Relaxed crystal structures

Cu2ZnSiS4 (I-42m), no spin, relaxed in r2SCAN:
{"group": "I-42m", "cell": {"a": 5.226, "c": 10.482}, "sites": [["Cu", "4d", 0, 0.5, 0.25], ["Zn", "2a", 0, 0, 0], ["Si", "2b", 0, 0, 0.5], ["S", "8i", 0.2333, 0.2333, 0.3772]]}
